Relaxed structures from a DFT study of these cases:
- bulk tetragonal (P4mm) PbTiO3; at -1% biaxial strain in its (001) plane
- bulk fcc Pt; stress-free
- a shorted capacitor of tetragonal (P4mm) PbTiO3 (001) between Pt(001) electrodes; 17 cation planes thick, ending in TiO2, at -1% biaxial strain, fcc Pt strained to fit the film, abrupt single-domain model

They can include metastable forms, forms that only their symmetry keeps from distorting, and reference structures, such as a clean host or a free molecule. Many lattices were held, and may come from another functional. Learned potentials proposed many of the starting structures, and made any amorphous part.

The film's bulk crystal (PbTiO3), relaxed in r2SCAN+rVV10 with the lattice of its (001) plane held:
{"group": "P4mm", "cell": {"a": 3.84, "c": 4.298}, "sites": [["O", "1b", 0.5, 0.5, 0.8789], ["O", "2c", 0, 0.5, 0.3778], ["Pb", "1a", 0, 0, 0.0061], ["Ti", "1b", 0.5, 0.5, 0.4695]]}

A periodic stack of film and electrode (26 O, 8 Pb, 10 Pt and 9 Ti atoms), relaxed in r2SCAN+rVV10 with its third lattice vector free:
53
Lattice="3.8397 0 0 0 3.8397 0 0 0 47.1687" pbc="T T T"
Pb 0 0 0.02
O 1.92 0 1.621
O 0 1.92 1.621
Ti 1.92 1.92 2.017
O 1.92 1.92 3.777
Pb 0 0 4.332
O 1.92 0 5.934
O 0 1.92 5.934
Ti 1.92 1.92 6.331
O 1.92 1.92 8.091
Pb 0 0 8.642
O 1.92 0 10.241
O 0 1.92 10.241
Ti 1.92 1.92 10.637
O 1.92 1.92 12.396
Pb 0 0 12.942
O 1.92 0 14.539
O 0 1.92 14.539
Ti 1.92 1.92 14.932
O 1.92 1.92 16.692
Pb 0 0 17.237
O 1.92 0 18.835
O 0 1.92 18.835
Ti 1.92 1.92 19.228
O 1.92 1.92 20.988
Pb 0 0 21.535
O 1.92 0 23.135
O 0 1.92 23.135
Ti 1.92 1.92 23.529
O 1.92 1.92 25.289
Pb 0 0 25.838
O 1.92 0 27.437
O 0 1.92 27.437
Ti 1.92 1.92 27.833
O 1.92 1.92 29.592
Pb 0 0 30.117
O 1.92 0 31.673
O 0 1.92 31.673
Ti 1.92 1.92 32.165
Pt 1.92 0 34.278
Pt 0 1.92 34.278
Pt 0 0 36.33
Pt 1.92 1.92 36.323
Pt 1.92 0 38.366
Pt 0 1.92 38.366
Pt 0 0 40.405
Pt 1.92 1.92 40.412
Pt 1.92 0 42.481
Pt 0 1.92 42.481
O 1.92 0 44.54
O 0 1.92 44.54
Ti 1.92 1.92 44.891
O 1.92 1.92 46.653
